Relaxed structures: Cmcm YSi(010) on Pnma SrCaGe(100)

8 cells of YSi(010) on 3 of SrCaGe(100), with [102] along [001]; the film is strained by +4.2% and −1.6% in the plane and −0.1% along its normal. The learned potential PET-MAD placed the film on the substrate, for up to three pairs of terminations. DFT then relaxed up to 6 Å on each side of the interface, with the rest of the substrate held and the rest of the film rigid, and the same atoms of each slab alone.

The interface (36 Ca, 36 Ge, 48 Si, 36 Sr and 48 Y atoms), relaxed in r2SCAN+rVV10:
204
Lattice="0 9.1155 0 -14.768 0 0 0 0 51.84" pbc="T T F"
Sr -13.537 7.435 6.686
Sr -8.614 7.435 6.686
Sr -3.692 7.435 6.686
Ca -13.541 3.66 7.328
Ca -8.618 3.66 7.328
Ca -3.696 3.66 7.328
Ge -11.077 5.596 7.911
Ge -6.154 5.596 7.911
Ge -1.232 5.596 7.911
Ge -13.537 0.964 8.526
Ge -8.615 0.964 8.526
Ge -3.692 0.964 8.526
Ca -11.073 8.568 9.091
Ca -6.151 8.568 9.091
Ca -1.228 8.568 9.091
Sr -11.074 2.925 10.046
Sr -6.151 2.925 10.046
Sr -1.229 2.925 10.046
Sr -13.536 6.218 10.429
Sr -8.614 6.218 10.429
Sr -3.691 6.218 10.429
Ca -13.538 0.674 11.509
Ca -8.615 0.674 11.509
Ca -3.692 0.674 11.509
Ge -11.076 8.149 12.134
Ge -6.153 8.149 12.134
Ge -1.231 8.149 12.134
Ge -13.537 3.591 12.406
Ge -8.615 3.591 12.406
Ge -3.692 3.591 12.406
Ca -11.076 5.234 13.098
Ca -6.153 5.234 13.098
Ca -1.231 5.234 13.098
Sr -11.076 1.632 14.118
Sr -6.153 1.632 14.118
Sr -1.231 1.632 14.118
Sr -13.537 7.484 14.467
Sr -8.615 7.484 14.467
Sr -3.692 7.484 14.467
Ca -13.537 3.881 15.487
Ca -8.615 3.881 15.487
Ca -3.692 3.881 15.487
Ge -11.076 5.525 16.179
Ge -6.153 5.525 16.179
Ge -1.231 5.525 16.179
Ge -13.537 0.967 16.451
Ge -8.615 0.967 16.451
Ge -3.692 0.967 16.451
Ca -11.076 8.439 17.142
Ca -6.153 8.439 17.142
Ca -1.231 8.439 17.142
Sr -11.076 2.926 18.163
Sr -6.153 2.926 18.163
Sr -1.231 2.926 18.163
Sr -13.537 6.189 18.511
Sr -8.615 6.189 18.511
Sr -3.692 6.189 18.511
Ca -13.537 0.677 19.532
Ca -8.615 0.677 19.532
Ca -3.692 0.677 19.532
Ge -11.076 8.149 20.223
Ge -6.153 8.149 20.223
Ge -1.231 8.149 20.223
Ge -13.537 3.591 20.496
Ge -8.615 3.591 20.496
Ge -3.692 3.591 20.496
Ca -11.076 5.234 21.187
Ca -6.153 5.234 21.187
Ca -1.231 5.234 21.187
Sr -11.076 1.632 22.207
Sr -6.153 1.632 22.207
Sr -1.231 1.632 22.207
Sr -13.537 7.484 22.556
Sr -8.615 7.484 22.556
Sr -3.692 7.484 22.556
Ca -13.537 3.881 23.576
Ca -8.615 3.881 23.576
Ca -3.692 3.881 23.576
Ge -11.076 5.525 24.268
Ge -6.153 5.525 24.268
Ge -1.231 5.525 24.268
Ge -13.537 0.967 24.54
Ge -8.615 0.967 24.54
Ge -3.692 0.967 24.54
Ca -11.109 8.413 25.29
Ca -1.29 8.387 25.346
Ca -6.118 8.47 25.272
Sr -6.067 2.902 26.1
Sr -1.252 2.861 26.147
Sr -11.148 2.949 26.167
Sr -8.665 6.117 26.363
Sr -13.691 6.043 26.733
Sr -4.041 6.157 26.89
Ca -8.507 0.645 27.52
Ca -13.401 0.377 27.832
Ca -3.696 0.56 27.96
Ge -10.819 7.961 28.352
Ge -1.204 8.189 28.388
Ge -3.497 3.524 28.502
Ge -8.788 3.781 28.457
Ge -6.17 8.356 28.49
Ge -13.432 3.425 28.619
Ca -11.359 5.222 29.407
Ca -1.703 5.553 29.447
Sr -1.011 2.013 29.632
Sr -6.164 2.865 29.586
Ca -8.191 6.661 29.573
Sr -10.651 1.74 29.658
Y -5.132 6.383 31.725
Y -7.03 0.436 31.813
Y -10.756 7.584 31.836
Y -1.465 8.467 31.75
Y -3.362 2.956 31.86
Y -8.854 4.016 31.884
Y -14.305 5.083 31.911
Y -12.67 1.814 32.016
Si -4.228 0.074 32.503
Si -11.575 4.646 32.508
Si -2.359 5.729 32.474
Si -7.95 6.855 32.537
Si -9.794 1.208 32.58
Si -0.617 2.297 32.635
Si -6.094 3.463 32.581
Si -13.497 8.022 32.568
Si -14.432 0.581 34.15
Si -5.171 1.732 34.117
Si -7.022 5.172 34.136
Si -12.546 6.33 34.136
Si -3.312 7.455 34.066
Si -8.869 8.584 34.123
Si -10.699 2.905 34.167
Si -1.495 4.03 34.161
Y -11.638 0.043 34.826
Y -2.422 1.167 34.809
Y -7.935 2.312 34.8
Y -13.483 3.472 34.817
Y -4.256 4.63 34.778
Y -9.788 5.75 34.804
Y -0.56 6.863 34.8
Y -6.082 8.01 34.781
Y -14.406 0.613 37.107
Y -5.176 1.752 37.107
Y -10.714 2.892 37.107
Y -1.484 4.031 37.107
Y -7.022 5.171 37.107
Y -12.56 6.31 37.107
Y -3.33 7.449 37.107
Y -8.868 8.589 37.107
Si -11.636 0.042 37.784
Si -2.406 1.181 37.784
Si -7.944 2.321 37.784
Si -13.482 3.46 37.784
Si -4.253 4.6 37.784
Si -9.79 5.739 37.784
Si -0.56 6.879 37.784
Si -6.098 8.018 37.784
Si -7.021 0.613 39.377
Si -12.559 1.753 39.377
Si -3.329 2.892 39.377
Si -8.867 4.032 39.377
Si -14.405 5.171 39.377
Si -5.175 6.311 39.377
Si -10.713 7.45 39.377
Si -1.483 8.589 39.377
Y -4.253 0.044 40.055
Y -9.791 1.184 40.055
Y -0.561 2.323 40.055
Y -6.099 3.462 40.055
Y -11.637 4.602 40.055
Y -2.407 5.741 40.055
Y -7.945 6.881 40.055
Y -13.483 8.02 40.055
Y -7.023 0.613 42.351
Y -12.561 1.753 42.351
Y -3.331 2.892 42.351
Y -8.869 4.032 42.351
Y -14.407 5.171 42.351
Y -5.177 6.311 42.351
Y -10.715 7.45 42.351
Y -1.485 8.589 42.351
Si -4.254 0.046 43.057
Si -9.792 1.186 43.057
Si -0.562 2.325 43.057
Si -6.1 3.465 43.057
Si -11.638 4.604 43.057
Si -2.408 5.743 43.057
Si -7.946 6.883 43.057
Si -13.484 8.022 43.057
Si -14.406 0.618 44.62
Si -5.176 1.757 44.62
Si -10.714 2.897 44.62
Si -1.484 4.036 44.62
Si -7.022 5.176 44.62
Si -12.56 6.315 44.62
Si -3.33 7.455 44.62
Si -8.868 8.594 44.62
Y -11.637 0.048 45.212
Y -2.407 1.188 45.212
Y -7.945 2.327 45.212
Y -13.483 3.467 45.212
Y -4.253 4.606 45.212
Y -9.791 5.745 45.212
Y -0.561 6.885 45.212
Y -6.099 8.024 45.212

The strained slab of Cmcm YSi(010) alone (48 Si and 48 Y atoms), relaxed in r2SCAN+rVV10:
96
Lattice="0 9.1155 0 -14.768 0 0 0 0 26.88" pbc="T T F"
Y -7.019 0.594 6.806
Y -12.557 1.733 6.806
Y -3.327 2.873 6.806
Y -8.865 4.012 6.806
Y -14.403 5.152 6.806
Y -5.173 6.291 6.806
Y -10.711 7.431 6.806
Y -1.481 8.57 6.806
Si -4.25 0.024 7.378
Si -9.788 1.163 7.378
Si -0.558 2.303 7.378
Si -6.096 3.442 7.378
Si -11.634 4.582 7.378
Si -2.404 5.721 7.378
Si -7.942 6.861 7.378
Si -13.48 8 7.378
Si -14.403 0.594 8.982
Si -5.173 1.734 8.982
Si -10.711 2.873 8.982
Si -1.481 4.012 8.982
Si -7.019 5.152 8.982
Si -12.557 6.291 8.982
Si -3.327 7.431 8.982
Si -8.865 8.57 8.982
Y -11.634 0.024 9.666
Y -2.404 1.163 9.666
Y -7.942 2.302 9.666
Y -13.48 3.442 9.666
Y -4.25 4.581 9.666
Y -9.788 5.721 9.666
Y -0.558 6.86 9.666
Y -6.096 8 9.666
Y -14.403 0.593 11.966
Y -5.173 1.732 11.966
Y -10.711 2.871 11.966
Y -1.481 4.011 11.966
Y -7.019 5.15 11.966
Y -12.557 6.29 11.966
Y -3.327 7.429 11.966
Y -8.865 8.569 11.966
Si -11.633 0.022 12.643
Si -2.403 1.161 12.643
Si -7.941 2.301 12.643
Si -13.479 3.44 12.643
Si -4.249 4.58 12.643
Si -9.787 5.719 12.643
Si -0.557 6.858 12.643
Si -6.095 7.998 12.643
Si -7.018 0.593 14.237
Si -12.556 1.733 14.237
Si -3.326 2.872 14.237
Si -8.864 4.011 14.237
Si -14.402 5.151 14.237
Si -5.172 6.29 14.237
Si -10.71 7.43 14.237
Si -1.48 8.569 14.237
Y -4.25 0.024 14.915
Y -9.788 1.163 14.915
Y -0.558 2.303 14.915
Y -6.096 3.442 14.915
Y -11.634 4.582 14.915
Y -2.404 5.721 14.915
Y -7.942 6.861 14.915
Y -13.48 8 14.915
Y -7.02 0.593 17.21
Y -12.558 1.732 17.21
Y -3.328 2.872 17.21
Y -8.866 4.011 17.21
Y -14.404 5.151 17.21
Y -5.174 6.29 17.21
Y -10.712 7.43 17.21
Y -1.482 8.569 17.21
Si -4.251 0.026 17.916
Si -9.789 1.165 17.916
Si -0.559 2.305 17.916
Si -6.097 3.444 17.916
Si -11.635 4.584 17.916
Si -2.405 5.723 17.916
Si -7.943 6.863 17.916
Si -13.481 8.002 17.916
Si -14.403 0.598 19.479
Si -5.173 1.737 19.479
Si -10.711 2.877 19.479
Si -1.481 4.016 19.479
Si -7.019 5.155 19.479
Si -12.557 6.295 19.479
Si -3.327 7.434 19.479
Si -8.865 8.574 19.479
Y -11.634 0.028 20.071
Y -2.404 1.167 20.071
Y -7.942 2.307 20.071
Y -13.48 3.446 20.071
Y -4.25 4.586 20.071
Y -9.788 5.725 20.071
Y -0.558 6.865 20.071
Y -6.096 8.004 20.071
